Relaxed structures from a DFT study of O on C's site next to P on Si's site in SiC (F-43m)

They can include metastable forms and reference structures, such as a clean host or a free molecule. Learned potentials proposed many of the starting structures, and made any amorphous part.

A periodic cell (C127OPSi127, charge +3), relaxed in r2SCAN:
256
Lattice="-8.7133 8.7133 8.7133 8.7133 -8.7133 8.7133 8.7133 8.7133 -8.7133" pbc="T T T"
Si 8.658 6.59 -6.48
Si 8.717 4.357 -4.349
Si 6.525 6.542 -4.347
C 3.266 3.268 -3.267
C 7.624 3.268 -3.27
C 11.98 3.267 -3.266
C 5.446 5.444 -3.268
C 9.8 5.446 -3.264
C 7.62 7.623 -3.262
C 5.446 9.799 -3.268
C 3.279 11.976 -3.272
Si 4.363 2.194 -2.185
Si 13.069 2.175 -2.175
Si 6.537 4.359 -2.178
Si 10.891 4.354 -2.172
Si 4.355 6.535 -2.177
Si 8.711 6.535 -2.17
Si 6.532 8.71 -2.172
Si 4.36 10.869 -2.182
C 3.264 1.098 -1.086
C 11.978 1.09 -1.089
C 1.087 3.27 -1.088
C 5.445 3.268 -1.089
C 9.798 3.265 -1.088
C 3.267 5.446 -1.089
C 7.622 5.445 -1.087
C 5.445 7.623 -1.087
C 3.268 9.801 -1.09
C 1.118 12.009 -1.083
Si 13.061 0.001 0
Si 2.176 2.202 0.002
Si 6.531 2.178 -0.004
Si 10.888 2.177 -0.001
Si 4.358 4.363 0
Si 8.71 4.354 0
Si 2.178 6.535 0
Si 6.535 6.534 0.003
Si 0 8.711 -0.001
Si 4.357 8.706 0.003
Si 2.181 10.875 -0.003
Si -0.056 0.055 0.055
C 11.978 -1.089 1.089
C 16.321 -1.082 1.097
C 1.081 1.104 1.097
C 5.428 1.073 1.085
C 9.799 1.088 1.089
C 14.154 1.092 1.089
C 3.266 3.27 1.091
C 7.618 3.262 1.09
C 11.978 3.268 1.088
C 1.088 5.447 1.089
C 5.448 5.446 1.093
C 9.8 5.444 1.089
C -1.089 7.627 1.089
C 3.268 7.624 1.091
C 7.624 7.624 1.092
C 1.092 9.807 1.086
C 5.445 9.804 1.089
C -1.074 11.997 1.085
C 3.26 12.009 1.059
C 1.119 14.207 1.059
Si 13.061 -2.179 2.18
Si 6.534 -0.005 2.174
Si 10.887 -0.003 2.176
Si 15.222 0.015 2.194
Si 2.122 0.055 2.233
Si -0.016 2.204 2.194
Si 4.355 2.186 2.174
Si 8.708 2.174 2.175
Si 13.063 2.18 2.176
Si 2.178 4.365 2.18
Si 6.535 4.355 2.179
Si 10.888 4.355 2.171
Si 0.002 6.538 2.176
Si 4.358 6.534 2.181
Si 8.714 6.533 2.176
Si -2.175 8.717 2.175
Si 2.179 8.711 2.177
Si 6.538 8.709 2.183
Si 0.004 10.892 2.174
Si 4.367 10.887 2.181
Si 2.207 13.07 2.201
C 3.264 -3.265 3.277
C 11.978 -3.268 3.269
C 1.081 -1.082 3.283
C 5.428 -1.093 3.252
C 9.799 -1.09 3.267
C 14.153 -1.09 3.271
C -1.093 1.092 3.271
C 3.27 1.087 3.266
C 7.617 1.085 3.264
C 11.98 1.087 3.266
C 1.089 3.272 3.271
C 5.444 3.265 3.267
C 9.803 3.267 3.269
C -1.088 5.445 3.266
C 3.267 5.447 3.269
C 7.631 5.446 3.276
C -3.268 7.623 3.269
C 1.089 7.627 3.267
C 5.45 7.625 3.273
C -1.086 9.808 3.264
C 3.266 9.811 3.26
C -3.266 11.982 3.267
C 1.092 11.997 3.252
C -1.088 14.155 3.266
Si 10.885 2.164 4.343
Si -2.165 6.541 4.343
Si 4.363 -4.364 4.373
Si 13.069 -4.354 4.354
Si 2.176 -2.177 4.381
Si 6.531 -2.183 4.357
Si 10.888 -2.179 4.356
Si -0.016 0.015 4.383
Si 4.355 -0.004 4.364
Si 8.708 -0.004 4.353
Si 13.063 -0.003 4.359
Si -2.183 2.181 4.36
Si 2.17 2.188 4.366
Si 6.531 2.174 4.353
Si 8.71 4.345 4.352
Si 0.002 4.363 4.359
Si 4.353 4.357 4.354
Si 2.178 6.537 4.356
Si 6.534 6.531 4.36
Si -4.346 8.716 4.352
Si 0.003 8.717 4.353
Si 4.357 8.714 4.356
Si -2.175 10.895 4.353
Si 2.182 10.894 4.357
C 7.624 -5.449 5.447
C 5.445 -3.267 5.447
C 9.798 -3.267 5.444
C 3.266 -1.088 5.449
C 7.618 -1.089 5.441
C 11.978 -1.09 5.446
C 5.444 1.088 5.443
C 9.802 1.09 5.446
C -1.087 3.266 5.445
C 3.268 3.266 5.445
C 7.625 3.269 5.448
C -3.263 5.433 5.441
C 1.089 5.448 5.446
C 5.444 5.446 5.446
C -1.091 7.623 5.446
C 3.266 7.628 5.444
C -3.27 9.801 5.448
C 1.088 9.808 5.441
C 5.448 9.801 5.447
C 1.089 1.092 5.451
C 9.832 5.452 5.474
C -5.453 7.594 5.474
C 7.639 7.62 5.463
Si 8.717 -6.528 6.536
Si 6.537 -4.356 6.538
Si 10.891 -4.35 6.533
Si 4.358 -2.178 6.542
Si 8.71 -2.179 6.533
Si 2.178 0.001 6.544
Si 6.535 0 6.534
Si 10.888 -0.008 6.534
Si 0.002 2.18 6.542
Si 4.353 2.175 6.536
Si 8.71 2.173 6.524
Si 6.518 4.35 6.528
Si 10.879 4.294 6.473
Si -2.157 4.352 6.531
Si 2.177 4.357 6.536
Si -4.296 6.546 6.473
Si 0.007 6.537 6.534
Si 4.349 6.535 6.533
Si 8.69 6.506 6.536
Si -6.507 8.736 6.536
Si -2.174 8.716 6.524
Si 2.178 8.716 6.533
Si 6.527 8.709 6.536
Si -0.002 10.891 6.534
O -5.313 5.312 7.491
C 5.446 -5.447 7.623
C 3.267 -3.268 7.625
C 7.622 -3.266 7.624
C 1.088 -1.09 7.626
C 5.448 -1.085 7.625
C 9.8 -1.089 7.623
C -1.088 1.087 7.624
C 3.267 1.09 7.626
C 7.631 1.097 7.625
C -3.263 3.262 7.612
C 1.089 3.268 7.627
C 5.444 3.267 7.625
C -1.088 5.445 7.623
C 3.266 5.445 7.624
C 7.615 5.448 7.627
C -3.297 7.594 7.631
C 1.088 7.626 7.623
C 5.442 7.625 7.625
C -1.099 9.794 7.625
C -7.594 7.593 7.673
Si 6.525 -6.526 8.721
Si 4.355 -4.356 8.714
Si 8.711 -4.348 8.714
Si 2.178 -2.179 8.714
Si 6.535 -2.176 8.713
Si 0.002 -0.003 8.717
Si 4.358 0.003 8.713
Si -2.165 2.164 8.72
Si 2.178 2.177 8.716
Si 6.534 2.181 8.709
Si -4.296 4.294 8.725
Si 0.007 4.355 8.716
Si 4.349 4.354 8.714
Si 8.69 4.357 8.684
Si -2.163 6.532 8.71
Si 2.177 6.534 8.713
Si 6.51 6.536 8.715
Si -4.358 8.735 8.684
Si 0.002 8.712 8.712
P -6.745 6.744 8.923
C 7.62 -5.441 9.802
C 5.445 -3.266 9.802
C 3.268 -1.088 9.803
C 1.089 1.088 9.805
C 5.45 1.094 9.803
C -1.091 3.267 9.802
C 3.266 3.265 9.807
C 1.088 5.444 9.804
C 5.442 5.446 9.804
C -3.297 5.452 9.773
C -5.495 7.593 9.772
C -1.095 7.62 9.799
Si 6.532 -4.35 10.889
Si 4.357 -2.176 10.884
Si 2.179 -0.001 10.889
Si 0.003 2.174 10.896
Si 4.357 2.178 10.893
Si -2.174 4.345 10.895
Si 2.178 4.354 10.895
Si 6.527 4.357 10.888
Si -4.358 6.506 10.914
Si 0.002 6.533 10.891
C 5.446 -5.447 11.978
C 3.268 -3.269 11.979
C 1.092 -1.093 11.986
C -1.086 1.085 11.987
C 3.266 1.081 11.99
C -3.27 3.269 11.98
C 1.088 3.262 11.986
C -1.099 5.446 11.973
Si 4.36 -4.361 13.048
Si 2.181 -2.182 13.054
Si 0.004 -0.005 13.071
Si -2.175 2.174 13.074
Si 2.182 2.178 13.073
Si -0.001 4.355 13.07
C 1.092 1.073 14.176
C -1.088 1.087 16.334

A periodic cell (C127OPSi127, charge +2, net moment 1 μB), relaxed in r2SCAN:
256
Lattice="-8.7133 8.7133 8.7133 8.7133 -8.7133 8.7133 8.7133 8.7133 -8.7133" pbc="T T T"
Si 8.704 8.703 -8.699
Si 8.704 6.549 -6.545
C 5.446 7.623 -5.447
Si 4.357 4.354 -4.354
Si 8.716 4.361 -4.359
Si 6.537 6.537 -4.362
Si 4.355 8.712 -4.356
C 3.266 3.257 -3.256
C 7.626 3.271 -3.271
C 11.98 3.278 -3.278
C 5.45 5.446 -3.272
C 9.806 5.451 -3.273
C 3.268 7.623 -3.268
C 7.634 7.624 -3.278
C 5.446 9.804 -3.268
Si 4.364 2.176 -2.174
Si 8.716 2.182 -2.182
Si 13.071 2.181 -2.181
Si 2.179 4.357 -2.175
Si 6.537 4.36 -2.182
Si 10.893 4.359 -2.177
Si 4.358 6.536 -2.181
Si 8.715 6.537 -2.178
Si 2.178 8.708 -2.179
Si 6.536 8.715 -2.181
Si 4.353 10.887 -2.179
C 3.263 1.056 -1.051
C 7.622 1.091 -1.087
C 11.98 1.093 -1.093
C 1.093 3.262 -1.084
C 5.446 3.267 -1.087
C 9.803 3.27 -1.092
C 3.268 5.446 -1.09
C 7.625 5.447 -1.092
C 1.09 7.623 -1.087
C 5.448 7.625 -1.093
C 3.267 9.801 -1.09
C 3.216 14.145 -1.103
P 1.995 15.066 -0.182
Si 8.719 0.002 -0.001
Si 13.066 0.001 -0.001
Si 4.422 0.066 0.012
Si 2.183 2.19 0.006
Si 6.553 2.198 -0.002
Si 10.892 2.18 -0.002
Si 15.25 2.173 0.002
Si 0.001 4.357 0.003
Si 4.358 4.364 -0.001
Si 8.718 4.362 -0.002
Si 2.178 6.536 0.001
Si 6.535 6.537 -0.002
Si -0.002 8.708 0.001
Si 4.357 8.71 -0.001
Si 2.173 10.878 -0.004
Si 6.528 10.895 0.002
Si 4.345 13.062 0.014
C 1.073 14.145 1.039
C 7.626 -1.086 1.092
C 11.98 -1.09 1.089
C 1.126 1.056 1.086
C 5.466 1.111 1.106
C 9.803 1.089 1.087
C 14.159 1.088 1.088
C -1.08 3.257 1.089
C 3.269 3.27 1.092
C 7.63 3.275 1.09
C 11.981 3.267 1.088
C 1.087 5.446 1.091
C 5.445 5.448 1.087
C 9.803 5.448 1.089
C -1.091 7.623 1.091
C 3.266 7.625 1.089
C 7.622 7.626 1.088
C 1.087 9.801 1.09
C 5.443 9.804 1.088
C 3.262 11.979 1.086
O 3.492 -0.864 1.315
Si 4.422 -2.167 2.245
Si 8.719 -2.18 2.181
Si 13.066 -2.18 2.18
Si 6.561 0.01 2.189
Si 10.892 -0.002 2.177
Si 15.24 0.002 2.18
Si 2.189 0.066 2.245
Si 0.003 2.176 2.188
Si 4.366 2.205 2.189
Si 8.718 2.18 2.175
Si 13.068 2.178 2.178
Si -2.177 4.354 2.18
Si 2.176 4.364 2.181
Si 6.535 4.363 2.175
Si 10.891 4.356 2.174
Si -0.004 6.536 2.182
Si 4.353 6.536 2.177
Si 8.711 6.536 2.174
Si -2.18 8.712 2.178
Si 2.176 8.71 2.18
Si 6.534 8.713 2.178
Si -0.002 10.887 2.176
Si 4.357 10.884 2.18
Si 2.191 13.062 2.169
C 3.263 -3.23 3.235
C 1.126 -1.093 3.235
C 7.622 -3.266 3.269
C 11.98 -3.272 3.271
C 5.466 -1.072 3.289
C 9.803 -1.091 3.268
C -1.086 1.086 3.265
C 3.283 1.111 3.29
C 7.632 1.094 3.273
C 11.982 1.086 3.264
C -3.268 3.267 3.269
C 1.09 3.267 3.269
C 5.449 3.276 3.273
C 9.803 3.265 3.263
C -1.095 5.446 3.273
C 3.264 5.448 3.268
C 7.62 5.448 3.263
C 11.98 5.445 3.266
C -3.27 7.623 3.269
C 1.084 7.625 3.271
C 5.441 7.626 3.264
C 9.8 7.624 3.266
C -1.091 9.804 3.269
C 3.265 9.804 3.267
C -3.268 11.98 3.269
C 1.091 11.996 3.253
C -1.076 14.162 3.253
Si 10.887 2.167 4.346
Si 8.701 4.346 4.339
Si 6.523 6.532 4.346
Si 10.886 6.53 4.343
Si 4.364 -4.352 4.355
Si 8.716 -4.36 4.361
Si 2.183 -2.173 4.369
Si 6.553 -2.18 4.376
Si 10.892 -2.181 4.359
Si 0.003 0.009 4.355
Si 4.366 0.01 4.384
Si 8.718 -0.004 4.358
Si -2.181 2.18 4.359
Si 2.175 2.198 4.376
Si 6.535 2.179 4.358
Si -0.005 4.36 4.361
Si 4.351 4.363 4.358
Si 13.066 4.356 4.352
Si -2.185 6.537 4.36
Si 2.175 6.537 4.359
Si -0.004 8.715 4.36
Si 4.354 8.713 4.357
Si 8.711 8.711 4.352
Si -2.178 10.894 4.356
Si 2.179 10.895 4.352
C 7.626 -5.45 5.449
C 5.446 -3.266 5.445
C 9.803 -3.27 5.448
C 3.269 -1.086 5.449
C 1.09 1.091 5.445
C 9.803 1.084 5.444
C -1.095 3.271 5.449
C 7.62 3.265 5.444
C 11.979 3.258 5.436
C 1.085 5.447 5.448
C 5.44 5.448 5.444
C 9.791 5.436 5.43
C 3.265 7.626 5.445
C 7.613 7.624 5.436
C 1.088 9.808 5.442
C 5.446 9.804 5.446
C 7.63 -1.088 5.453
C 5.45 1.094 5.455
C 3.267 3.275 5.453
C -3.283 5.448 5.461
C -1.101 7.624 5.457
C -3.272 9.799 5.45
Si 8.716 -6.537 6.539
Si 6.537 -4.36 6.539
Si 4.358 -2.18 6.542
Si 8.718 -2.181 6.541
Si 2.176 0.002 6.542
Si 6.535 -0.004 6.541
Si -0.005 2.182 6.539
Si 4.351 2.18 6.541
Si 8.701 2.16 6.525
Si 6.515 4.346 6.525
Si 10.853 4.311 6.489
Si -2.182 4.361 6.539
Si 2.174 4.362 6.541
Si -4.368 6.549 6.527
Si -0.001 6.537 6.538
Si 4.35 6.536 6.534
Si 8.666 6.498 6.489
Si -6.523 8.703 6.528
Si -2.182 8.722 6.54
Si 2.178 8.716 6.533
Si 6.529 8.711 6.534
C 5.45 -5.45 7.624
C 3.268 -3.268 7.625
C 7.625 -3.27 7.626
C 1.087 -1.087 7.625
C 5.445 -1.091 7.626
C -1.095 1.094 7.624
C 3.264 1.089 7.626
C 7.62 1.084 7.626
C -3.283 3.282 7.627
C 1.085 3.27 7.626
C 5.44 3.265 7.626
C 9.791 3.251 7.615
C 3.265 5.448 7.626
C 7.607 5.436 7.615
C -1.096 5.451 7.629
C 1.088 7.626 7.624
C 5.443 7.624 7.623
C 9.787 7.574 7.61
C -3.302 7.621 7.662
Si 4.358 -4.359 8.714
Si 2.178 -2.177 8.714
Si 6.535 -2.181 8.716
Si -0.004 0.003 8.714
Si 4.353 -0.002 8.715
Si 2.175 2.18 8.716
Si 6.523 2.167 8.711
Si 8.666 4.311 8.677
Si -0.001 4.359 8.716
Si 4.35 4.356 8.715
Si -2.168 6.541 8.719
Si 2.178 6.536 8.714
Si 6.52 6.53 8.709
C 5.448 -3.272 9.803
C 3.266 -1.09 9.803
C 1.084 1.093 9.803
C 5.441 1.086 9.805
C -1.101 3.278 9.803
C 3.265 3.267 9.804
C 7.613 3.258 9.803
C 1.088 5.445 9.805
C 5.443 5.445 9.803
C -3.302 5.484 9.799
C 7.621 7.62 9.799
Si 4.357 -2.18 10.889
Si 2.176 0.001 10.889
Si -0.004 2.181 10.894
Si 4.354 2.178 10.891
Si -2.182 4.361 10.901
Si 2.178 4.354 10.895
Si 6.529 4.356 10.889
C -1.091 1.09 11.982
C 3.265 1.088 11.983
C -3.272 3.272 11.978
C 1.088 3.263 11.986
Si 4.357 0.002 13.063
Si -2.178 2.177 13.072
Si 2.179 2.173 13.073
C 3.262 -1.093 14.158
C 1.091 1.075 14.174
C -1.076 1.075 16.34

A periodic cell (C127OPSi127, charge +1), relaxed in r2SCAN:
256
Lattice="-8.7133 8.7133 8.7133 8.7133 -8.7133 8.7133 8.7133 8.7133 -8.7133" pbc="T T T"
C 5.448 7.623 -5.448
Si 4.357 4.351 -4.352
Si 6.539 6.535 -4.365
C 3.266 3.255 -3.255
C 7.625 3.27 -3.271
C 11.98 3.28 -3.28
C 5.45 5.446 -3.272
C 9.806 5.451 -3.274
C 3.269 7.623 -3.268
C 7.636 7.624 -3.28
C 5.447 9.802 -3.269
Si 4.361 2.169 -2.167
Si 8.715 2.181 -2.182
Si 13.071 2.182 -2.183
Si 2.18 4.355 -2.175
Si 6.537 4.359 -2.182
Si 10.893 4.36 -2.18
Si 4.359 6.536 -2.181
Si 8.716 6.538 -2.18
Si 2.179 8.711 -2.178
Si 6.538 8.715 -2.183
Si 4.351 10.89 -2.183
C 7.623 1.091 -1.087
C 11.98 1.093 -1.094
C 1.093 3.261 -1.084
C 5.447 3.267 -1.087
C 9.804 3.27 -1.093
C 3.268 5.446 -1.09
C 7.626 5.448 -1.093
C 1.092 7.624 -1.085
C 5.449 7.625 -1.094
C 3.267 9.802 -1.09
C 3.208 14.119 -1.129
C 3.264 1.053 -1.046
P 2.073 15.144 -0.105
Si 8.718 0.003 0
Si 13.069 0.001 -0.002
Si 4.421 0.066 0.031
Si 2.184 2.185 0.007
Si 6.558 2.203 0.001
Si 10.893 2.18 -0.002
Si 15.253 2.17 0
Si 0.002 4.355 0.003
Si 4.358 4.362 0
Si 8.72 4.365 -0.002
Si 2.179 6.536 0.002
Si 6.536 6.537 -0.002
Si -0.001 8.711 0.002
Si 4.356 8.713 -0.002
Si 2.171 10.886 -0.006
Si 6.526 10.897 0
Si 4.334 13.077 -0.003
Si 0.006 17.405 -0.003
C 1.049 14.12 1.031
C 7.626 -1.085 1.094
C 1.131 1.053 1.087
C 5.483 1.128 1.107
C 9.804 1.09 1.087
C 14.161 1.086 1.088
C -1.078 3.255 1.089
C 3.271 3.271 1.094
C 7.636 3.281 1.09
C 11.982 3.267 1.088
C 1.088 5.446 1.091
C 5.445 5.448 1.087
C 9.805 5.45 1.089
C -1.091 7.623 1.092
C 3.265 7.625 1.088
C 7.622 7.627 1.088
C 1.087 9.802 1.09
C 5.442 9.806 1.088
C 3.261 11.985 1.084
O 3.602 -0.753 1.425
Si 8.718 -2.179 2.181
Si 13.069 -2.181 2.179
Si 4.421 -2.147 2.244
Si 6.562 0.015 2.194
Si 10.893 -0.003 2.175
Si 15.248 -0.003 2.175
Si 2.209 0.066 2.244
Si 0.01 2.169 2.184
Si 4.371 2.207 2.194
Si 8.721 2.182 2.176
Si 13.07 2.176 2.177
Si -2.175 4.351 2.18
Si 2.177 4.362 2.181
Si 6.538 4.365 2.176
Si 10.892 4.356 2.176
Si -0.004 6.536 2.182
Si 4.352 6.537 2.175
Si 8.712 6.537 2.176
Si 2.175 8.713 2.179
Si 6.532 8.715 2.177
Si -0.006 10.89 2.174
Si 4.352 10.892 2.175
Si 2.175 13.077 2.156
Si 0.006 15.246 2.156
C 3.264 -3.224 3.231
C 1.131 -1.092 3.231
C 7.623 -3.266 3.27
C 11.981 -3.272 3.272
C 5.483 -1.072 3.306
C 9.804 -1.092 3.268
C -1.084 1.085 3.263
C 3.284 1.128 3.306
C 7.637 1.097 3.276
C 11.982 1.082 3.261
C -3.266 3.266 3.268
C 1.09 3.267 3.27
C 5.453 3.281 3.276
C 9.804 3.265 3.262
C -1.094 5.446 3.273
C 3.264 5.448 3.268
C 7.621 5.449 3.262
C -3.271 7.623 3.271
C 1.083 7.625 3.272
C 5.438 7.626 3.261
C -1.092 9.802 3.27
C 3.265 9.806 3.265
C -3.269 11.979 3.27
C 1.089 11.994 3.254
C -1.077 14.161 3.254
Si 4.361 -4.346 4.348
Si 0.01 0.005 4.348
Si 10.89 2.167 4.345
Si 8.704 4.349 4.343
Si 6.522 6.535 4.345
Si 2.177 10.897 4.349
Si 8.715 -4.36 4.36
Si 2.184 -2.172 4.363
Si 6.558 -2.178 4.381
Si 10.893 -2.181 4.359
Si 4.371 0.016 4.386
Si 8.721 -0.003 4.361
Si 13.07 -0.002 4.355
Si -2.178 2.178 4.357
Si 2.178 2.203 4.381
Si 6.538 2.182 4.361
Si -0.005 4.359 4.36
Si 4.353 4.365 4.361
Si 13.064 4.352 4.355
Si -2.188 6.535 4.362
Si 2.175 6.537 4.359
Si 10.884 6.529 4.351
Si -0.006 8.715 4.361
Si 4.354 8.715 4.355
Si 8.708 8.709 4.355
Si -2.18 10.891 4.358
Si 0.002 13.073 4.351
C 7.625 -5.449 5.448
C 5.447 -3.266 5.446
C 9.804 -3.271 5.449
C 3.271 -1.085 5.449
C 1.09 1.091 5.446
C 9.804 1.084 5.444
C -1.094 3.27 5.448
C 7.621 3.265 5.444
C 11.976 3.25 5.429
C 1.084 5.448 5.449
C 5.439 5.449 5.444
C 9.789 5.433 5.427
C 3.265 7.627 5.445
C 7.606 7.621 5.429
C 1.088 9.808 5.442
C 5.445 9.805 5.444
C 7.636 -1.088 5.459
C 5.453 1.097 5.46
C 3.267 3.281 5.459
C -3.282 5.447 5.459
C -1.103 7.624 5.459
C -3.273 9.798 5.452
Si 6.537 -4.36 6.538
Si 4.358 -2.179 6.541
Si 8.72 -2.181 6.543
Si 2.177 0.003 6.541
Si 6.538 -0.003 6.544
Si -0.005 2.181 6.538
Si 4.353 2.182 6.544
Si 8.704 2.164 6.527
Si 6.52 4.349 6.527
Si 10.861 4.319 6.497
Si -2.185 4.36 6.539
Si 2.175 4.365 6.543
Si -4.38 6.532 6.542
Si -0.003 6.538 6.539
Si 4.353 6.537 6.535
Si 8.675 6.505 6.498
Si -6.539 8.691 6.542
Si -2.189 8.719 6.546
Si 2.178 8.717 6.533
Si 6.532 8.709 6.531
C 5.45 -5.45 7.624
C 3.268 -3.268 7.624
C 7.626 -3.271 7.627
C 1.087 -1.087 7.624
C 5.445 -1.092 7.627
C -1.095 1.094 7.624
C 3.264 1.09 7.627
C 7.621 1.084 7.627
C 9.789 3.249 7.612
C -3.282 3.28 7.626
C 1.084 3.27 7.627
C 5.439 3.265 7.627
C 3.266 5.45 7.628
C 7.604 5.433 7.612
C -1.097 5.451 7.629
C 1.088 7.626 7.624
C 5.444 7.625 7.623
C 9.762 7.566 7.585
C -3.305 7.622 7.668
Si 4.359 -4.359 8.714
Si 2.179 -2.177 8.714
Si 6.536 -2.181 8.716
Si -0.004 0.003 8.714
Si 4.352 -0.003 8.716
Si 2.175 2.18 8.716
Si 6.522 2.167 8.713
Si 8.675 4.319 8.684
Si -0.003 4.36 8.716
Si 4.353 4.357 8.716
Si -2.173 6.542 8.72
Si 2.178 6.536 8.715
Si 6.528 6.529 8.707
C 5.449 -3.272 9.803
C 3.265 -1.09 9.804
C 1.083 1.093 9.804
C 5.438 1.082 9.805
C -1.103 3.28 9.803
C 3.265 3.267 9.805
C 7.606 3.25 9.799
C 1.088 5.445 9.805
C 5.444 5.445 9.803
C -3.305 5.489 9.8
C 3.267 7.623 9.801
C 7.627 7.619 9.797
Si 4.356 -2.181 10.892
Si 2.175 0.001 10.892
Si 6.532 -0.002 10.893
Si -0.006 2.182 10.894
Si 4.354 2.176 10.893
Si -2.189 4.367 10.897
Si 2.178 4.354 10.895
Si 6.532 4.352 10.887
C 3.267 -3.269 11.981
C 1.087 -1.089 11.981
C -1.092 1.091 11.981
C 3.265 1.086 11.984
C -3.273 3.274 11.976
C 1.088 3.263 11.986
Si 4.352 -0.003 13.071
Si -2.18 2.179 13.07
Si 2.177 2.17 13.076
C 3.261 -1.095 14.163
C 1.089 1.076 14.172
Si 0.002 2.173 15.252
C -1.077 1.076 16.339
